Relaxed structures: amorphous Si55Ba40Mg5 oxide

A learned potential made each cell by melting and quenching, and DFT then relaxed it at 0 K.

A cell of the glass, with its volume free (Ba16Mg2O62Si22), relaxed in r2SCAN+rVV10:
102
Lattice="11.5933 0 0 0 11.5933 0 0 0 11.5933" pbc="T T T"
O 5.789 11.126 0.038
Ba 2.477 6.978 0.205
O 1.264 0.387 0.44
O 7.132 8.647 0.53
Ba 9.734 7.141 0.61
Ba 2.934 2.217 0.939
O 11.481 4.284 1.005
O 5.906 2.04 1.108
Si 6.034 7.609 1.111
O 10.817 10.356 1.14
Ba 9.085 2.97 1.153
O 4.556 8.216 1.332
O 0.539 8.091 1.434
Ba 3.417 10.393 1.494
O 2.431 4.782 1.725
Ba 5.465 4.518 2.132
Si 11.569 9.344 2.236
Si 1.006 4.282 2.29
O 6.573 6.81 2.41
Ba 7.43 11.024 2.389
O 1.07 2.755 2.732
O 3.684 0.971 3.027
O 10.22 8.825 3.09
O 1.049 10.113 3.134
O 8.757 1.404 3.374
O 7.242 3.569 3.54
O 0.3 5.207 3.493
O 5.143 10.425 3.568
O 9.826 3.696 3.942
Si 8.454 2.742 4.237
Si 4.408 0.153 4.257
Ba 0.967 0.888 4.38
O 3.714 6.742 4.615
Ba 5.927 8.023 4.633
Si 9.509 8.909 4.552
O 8.324 9.965 4.62
Si 10.999 4.517 4.666
O 8.814 7.455 4.852
O 5.47 0.975 5.194
Ba 2.195 8.912 5.212
O 3.166 11.233 5.203
O 0.309 3.572 5.641
O 2.837 4.475 5.686
O 10.717 9.117 5.663
O 8.288 2.557 5.836
Ba 5.66 3.681 5.754
O 10.364 5.58 5.756
Si 8.875 6.261 5.942
O 7.604 5.353 5.988
Si 3.354 6.054 6.028
Si 1.746 3.553 6.441
Ba 7.833 0.148 6.506
O 10.941 0.069 6.538
O 2.112 2.029 6.633
O 2.184 6.881 6.818
O 4.237 9.077 7.016
Si 10.849 10.144 6.952
O 4.575 5.928 7.059
O 6.637 8.036 7.252
Ba 4.091 0.421 7.501
O 8.986 6.845 7.522
O 0.577 9.571 7.727
O 9.552 9.824 7.916
O 1.41 4.189 7.95
Si 5.502 9.077 7.998
O 6.153 2.785 8.11
Ba 8.641 3.67 8.19
Ba 0.123 6.861 8.317
Si 7.573 7.233 8.295
Mg 3.533 7.374 8.412
O 6.216 10.481 8.352
Ba 0.321 1.509 8.681
O 9.185 1.147 8.777
O 2.221 11.282 8.942
O 3.657 3.285 8.98
O 7.069 5.925 9.114
Si 2.45 4.351 9.237
Si 1.373 9.958 9.179
Si 5.223 3.012 9.376
O 5.109 8.362 9.403
O 7.896 8.363 9.421
Si 9.27 9.274 9.437
O 2.879 5.838 9.498
O 2.058 8.569 9.569
O 10.352 8.317 10.039
O 0.115 10.544 10.138
Si 8.952 0.555 10.225
O 5.102 1.611 10.214
O 10.539 3.511 10.183
O 8.642 10.538 10.292
O 5.735 4.131 10.429
O 1.564 3.72 10.497
Mg 6.432 9.595 10.481
Si 6.703 5.435 10.657
O 0.082 5.941 10.653
Si 0.056 4.379 10.937
O 7.709 1.285 11
O 10.264 0.781 11.218
Si 6.091 1.1 11.431
O 8.027 5.041 11.452
O 5.744 6.401 11.537
Si 11.497 11.3 11.589

A cell of the glass, with its volume free (Ba16Mg2O62Si22), relaxed in r2SCAN+rVV10:
102
Lattice="11.7259 0 0 0 11.7259 0 0 0 11.7259" pbc="T T T"
O 1.814 1.885 0.055
O 1.273 8.294 0.059
O 10.791 9.718 0.059
O 8.173 4.836 0.345
O 4.143 5.428 0.373
Ba 8.89 7.338 0.533
Ba 4.019 8.042 0.531
O 6.971 0.166 0.967
Si 0.221 9.161 1.037
Mg 3.295 1.16 1.216
Si 7.065 10.205 1.272
Ba 10.016 0.027 1.489
O 9.606 2.611 1.473
O 0.91 10.363 1.84
O 5.72 9.625 1.885
O 4.186 2.757 2.04
O 0.069 4.049 1.953
O 11.262 8.013 2.025
Ba 2.49 4.74 2.284
O 8.26 10.017 2.322
Si 10.648 3.145 2.567
Ba 7.296 3.362 2.567
O 3.017 7.305 2.661
O 8.494 6.177 2.898
O 3.601 0.601 3.201
O 11.183 1.841 3.441
Si 4.006 2.171 3.566
Si 11.323 7.788 3.627
O 9.803 3.985 3.756
O 11.039 6.219 3.894
Si 9.523 5.58 3.952
Ba 6.305 11.582 3.966
O 8.617 1.338 4.15
Si 2.53 7.425 4.159
O 1.027 8.244 4.219
O 10.511 11.231 4.208
O 5.456 2.274 4.318
Ba 7.375 8.156 4.319
O 10.143 8.636 4.342
Ba 1.742 10.983 4.306
O 2.869 2.979 4.404
Si 10.148 1.123 4.571
O 2.296 6.029 4.895
O 3.305 8.59 5.047
Si 10.065 10.018 5.252
O 8.911 5.829 5.433
Ba 0.585 4.095 5.735
O 5.528 7.16 5.66
O 5.518 9.84 5.722
O 8.575 10.138 5.823
O 10.834 1.427 5.987
Si 4.662 8.483 6.066
Ba 4.507 3.721 6.419
O 11.25 9.965 6.353
O 11.086 6.304 6.914
Si 9.575 5.787 6.975
O 4.177 1.279 7.134
Ba 1.527 7.825 7.149
Mg 11.487 0.033 7.157
O 1.699 0.042 7.314
O 9.587 4.158 7.355
O 6.906 3.652 7.476
Ba 6.591 11.446 7.524
O 2.044 4.954 7.645
O 4.103 8.299 7.557
O 8.588 6.624 7.902
Si 2.998 0.689 8.018
Si 8.341 3.368 8.08
O 8.729 1.765 8.247
Ba 6.102 6.518 8.245
Ba 9.753 8.833 8.494
O 10.317 11.437 8.691
O 7.217 9.386 8.881
O 3.666 11.273 9.031
O 2.352 1.766 9.128
Si 2.272 5.219 9.181
O 0.507 8.852 9.324
Si 9.624 0.977 9.413
O 3.895 5.228 9.434
O 8.472 3.848 9.674
O 1.732 6.63 9.776
O 10.758 1.723 10.245
O 1.663 4.052 10.191
O 5.825 0.48 10.268
Si 6.604 9.021 10.306
O 6.085 4.579 10.385
Si 0.578 7.651 10.395
Si 4.502 11.21 10.419
Ba 0.902 11.291 10.41
O 8.442 0.472 10.485
Si 2.437 2.62 10.513
O 5.117 9.712 10.47
O 10.952 6.848 10.699
O 6.463 7.482 10.685
O 3.994 3.028 10.813
Si 4.531 4.584 10.827
Si 7.473 3.988 10.942
Si 7.075 0.909 11.229
Ba 10.83 4.094 11.177
O 7.066 2.493 11.548
O 7.538 9.668 11.519
O 3.591 11.465 11.68

A cell of the glass, with its volume free (Ba16Mg2O62Si22), relaxed in r2SCAN+rVV10:
102
Lattice="11.7532 0 0 0 11.7532 0 0 0 11.7532" pbc="T T T"
O 4.591 2.755 -0.001
Ba 9.252 11.291 0.003
O 2.291 1.557 0.127
O 7.296 7.248 0.191
O 2.008 9.394 0.198
O 0.333 11.432 0.222
Si 0.512 9.762 0.549
Si 7.535 2.445 0.614
O 9.211 2.445 0.628
Si 3.818 1.664 0.849
O 5.04 8.58 0.805
Si 1.045 0.939 0.936
O 2.564 5.788 0.897
O 7.346 9.843 0.947
O 4.453 0.209 1.102
O 11.671 2.089 1.157
Si 6.603 8.423 1.17
Ba 5.069 4.774 1.554
Si 10.161 2.091 1.904
Ba 9.629 5.728 1.905
O 6.969 2.534 2.121
O 0.17 9.735 2.16
O 3.439 2.386 2.342
O 0.453 5.024 2.312
Si 1.77 5.943 2.282
O 1.646 0.474 2.396
O 9.787 0.607 2.405
Ba 3.38 9.526 2.506
O 1.334 7.514 2.608
O 6.82 7.87 2.696
Ba 6.739 11.723 2.677
O 10.123 3.217 3.037
O 10.433 7.72 3.186
Si 0.099 8.43 3.197
O 7.594 5.393 3.344
Si 2.426 1.63 3.38
O 2.784 5.561 3.545
Mg 0.057 3.899 3.84
O 5.243 6.136 3.939
Si 6.804 6.696 3.863
O 1.239 2.403 4.077
O 5.052 10.546 4.24
Ba 11.442 11.665 4.208
O 3.236 0.692 4.404
Ba 7.851 3.122 4.636
Si 3.763 6.345 4.614
O 0.389 9.113 4.637
O 3.475 7.903 4.772
Si 4.569 0.041 5.108
O 7.318 7.293 5.245
O 10.991 4.91 5.282
O 5.782 1.074 5.372
O 9.466 1.152 5.461
Ba 9.88 7.585 5.763
O 3.779 5.539 6.041
Ba 2.135 9.064 6.549
O 3.96 11.266 6.557
Si 10.909 4.419 6.79
Si 9.98 0.635 6.862
O 11.643 0.765 6.998
O 9.42 3.741 6.999
Ba 5.887 8.509 6.983
O 9.752 10.777 7.025
O 1.521 6.309 7.116
O 0.333 3.376 7.225
Mg 6.283 0.848 7.285
O 2.34 1.485 7.472
O 7.105 2.61 7.519
Si 3.114 5.962 7.497
O 8.435 8.59 7.646
Si 0.8 1.929 7.839
O 10.855 5.727 7.803
O 7.123 10.918 7.789
Si 3.4 0.302 7.94
O 3.681 7.423 7.929
O 11.698 8.236 8.006
Si 8.536 10.15 8.028
Si 8.594 2.803 8.054
O 9.363 1.368 8.175
Si 0.401 6.697 8.247
O 4.747 0.935 8.582
O 3.213 4.854 8.634
O 2.699 10.86 8.749
Ba 0.175 10.755 9.265
O 0.502 1.82 9.393
Ba 5.182 3.551 9.416
O 8.675 3.435 9.516
O 9.15 10.297 9.509
O 6.116 8.147 9.716
O 7.55 5.81 9.804
O 0.75 6.4 9.771
Ba 9.639 7.68 9.918
Si 8.408 4.618 10.571
Si 6.425 6.826 10.557
Ba 3.154 7.43 10.637
Ba 5.519 10.832 10.651
Ba 0.775 4.093 10.917
O 5.203 5.866 10.934
O 9.771 5.211 11.134
O 11.08 9.174 11.414
O 7.127 1.105 11.582
O 7.327 3.938 11.63

A cell of the glass, with its volume free (Ba16Mg2O62Si22), relaxed in r2SCAN+rVV10:
102
Lattice="11.7778 0 0 0 11.7778 0 0 0 11.7778" pbc="T T T"
O 0.79 5.139 0.057
O 10.873 7.77 0.131
Ba 8.506 1.318 0.234
O 5.704 5.834 0.441
Mg 2.9 9.053 0.422
O 10.997 11.722 0.38
O 6.053 0.785 0.487
O 3.488 1.257 0.518
Ba 0.709 2.444 0.666
Si 0.175 8.729 0.789
Si 7.284 5.909 0.863
Si 4.264 6.502 0.879
O 8.777 10.431 0.994
O 7.619 4.328 1.266
O 4.365 8.001 1.348
O 1.462 8.081 1.499
O 3.387 10.577 1.544
Si 10.203 10.843 1.592
Ba 5.258 3.12 1.729
O 9.964 3.137 1.729
Si 3.178 0.346 1.896
Ba 6.085 9.983 1.905
O 3.763 5.424 1.983
O 11.246 9.663 1.992
O 7.429 6.719 2.307
Si 8.65 3.696 2.399
Ba 11.562 6.046 2.48
O 1.789 0.759 2.553
O 1.599 4.07 2.689
O 9.991 0.137 2.799
O 4.418 0.772 2.926
O 7.605 2.582 3.067
Si 2.948 4.73 3.213
O 8.935 4.884 3.468
Si 8.304 6.437 3.69
O 3.939 3.624 3.847
Ba 2.103 9.639 3.834
O 9.589 7.315 3.921
Si 9.784 0.045 4.437
O 2.815 5.87 4.401
Si 4.794 0.24 4.47
O 6.414 0.677 4.533
O 4.785 10.405 4.467
Si 7.442 1.943 4.625
O 0.877 7.606 4.701
O 8.948 1.387 4.894
Ba 1.638 2.322 4.878
O 9.118 10.473 4.924
O 11.302 0.322 5.033
O 0.378 5.032 5.033
O 7.307 6.302 4.961
Si 1.432 6.217 5.262
O 3.872 0.908 5.595
O 6.982 3.025 5.683
Ba 4.902 4.647 6.007
Ba 10.579 8.519 6.047
Ba 9.86 4.464 6.132
O 1.041 10.331 6.278
Ba 6.885 10.002 6.513
Si 0.109 11.618 6.509
Si 7.237 6.699 6.633
O 1.957 6.302 6.847
O 5.676 7.096 6.792
O 8.268 7.887 6.935
O 0.913 1.067 7.134
O 7.59 5.328 7.405
O 10.57 11.245 7.396
O 1.227 3.862 7.601
O 9.61 2.76 7.82
Si 0.993 5.401 7.908
O 11.263 5.978 7.878
Ba 3.078 11.439 7.878
Ba 7.036 3.151 8.442
O 5.209 9.751 8.49
Mg 1.099 2.215 8.714
O 4.566 4.346 8.71
Ba 4.031 7.205 8.708
O 8.356 10.605 8.657
O 3.076 2.052 8.809
Si 9.787 11.25 8.81
Si 9.98 2.522 9.35
O 1.658 5.855 9.394
O 9.727 0.896 9.61
Si 3.828 3.218 9.584
O 11.439 2.959 9.876
O 10.735 10.372 9.864
O 0.981 0.422 10.142
Si 4.976 9.971 10.081
O 4.593 11.613 10.2
O 8.851 3.226 10.295
Ba 10.408 5.57 10.381
O 3.593 9.177 10.398
O 5.01 2.453 10.532
Ba 8.513 8.843 10.641
O 2.789 3.835 10.731
Si 0.088 11.104 10.84
Si 2.052 5.298 10.892
O 6.156 9.616 11.103
Si 4.802 0.99 11.292
O 3.249 6.34 11.361
O 8.188 6.432 11.475
O 0.881 9.82 11.51

A cell of the glass, with its volume free (Ba16Mg2O62Si22), relaxed in r2SCAN+rVV10:
102
Lattice="11.805 0 0 0 11.805 0 0 0 11.805" pbc="T T T"
O 1.352 1.941 0.124
O 7.945 11.406 0.168
Ba 4.992 11.656 0.576
Si 9.461 11.788 0.559
Ba 10.858 3.134 0.706
O 4.007 2.417 0.788
Ba 8.693 7.428 0.908
O 3.229 5.857 0.955
O 6.73 9.155 0.98
O 10.34 10.472 1.019
Si 1.765 6.387 1.292
Si 2.055 9.465 1.337
O 9.449 0.946 1.938
O 1.956 7.917 1.934
O 3.47 9.99 1.898
O 6.783 5.667 2.123
Ba 4.992 7.664 2.199
O 0.742 5.531 2.259
O 0.879 10.231 2.259
Si 11.091 9.951 2.381
O 10.642 8.446 2.694
O 5.916 0.907 2.873
Ba 5.098 3.405 3.067
O 9.347 5.667 3.093
Mg 11.089 6.568 3.144
Si 9.262 0.208 3.374
Si 7.745 5.553 3.44
O 7.968 11.026 3.384
O 10.554 11 3.577
Si 6.438 11.566 3.828
O 3.634 5.451 4.147
O 5.494 10.302 4.12
O 7.485 7.042 4.284
O 7.288 4.357 4.411
Ba 2.876 9.992 4.418
O 9.132 1.265 4.573
Ba 1.39 4.22 4.569
O 11.68 6.532 4.99
O 4.994 7.462 5.095
O 3.673 2.751 5.238
Ba 9.353 8.983 5.193
O 0.417 9.167 5.314
O 6.772 0.261 5.428
Si 3.714 6.469 5.363
O 2.377 7.43 5.392
Si 6.559 7.299 5.643
Si 0.766 7.657 5.743
Si 8.284 0.841 5.97
Mg 5.867 10.234 6.067
O 3.384 0.227 6.15
O 7.016 8.739 6.228
Si 3.099 1.825 6.393
O 1.456 1.865 6.418
O 11.416 3.625 6.387
Ba 9.39 5.079 6.505
O 9.046 11.377 6.588
O 6.795 6.162 6.722
Ba 11.664 11.329 6.732
Ba 5.955 3.69 6.789
O 3.824 5.719 6.796
O 4.161 9.729 6.813
O 8.056 2.138 6.858
Si 0.38 2.705 7.437
O 0.6 7.487 7.362
O 9.736 7.695 7.446
Si 3.555 11.029 7.503
O 3.79 2.199 7.842
O 1.492 3.587 8.245
Si 11.077 8.068 8.239
O 2.144 10.902 8.226
O 11.41 1.63 8.331
Si 4.147 6.003 8.412
O 4.709 11.72 8.433
O 11.393 9.593 8.6
O 4.548 7.491 8.773
O 5.133 4.863 8.898
Ba 7.158 7.915 8.894
O 9.121 4.495 8.967
Si 4.484 1.383 9.126
O 2.622 5.798 9.11
Ba 8.544 1.714 9.367
Ba 2.312 8.497 9.398
Si 1.901 4.419 9.539
O 5.812 2.072 9.648
O 11.306 7.157 9.593
O 3.359 1.159 10.343
O 0.486 4.693 10.3
Ba 0.629 11.691 10.332
O 6.118 10.262 10.449
Si 8.779 4.877 10.484
O 2.898 3.67 10.558
O 7.646 5.999 10.713
Si 11.577 6.086 10.73
O 8.526 9.06 10.803
O 10.213 0.855 11.271
O 8.507 3.523 11.34
Ba 5.605 4.361 11.282
O 10.161 5.553 11.334
Si 7.313 9.896 11.435
Si 2.843 2.311 11.492
O 1.831 9.717 11.595
O 0.779 6.769 11.789
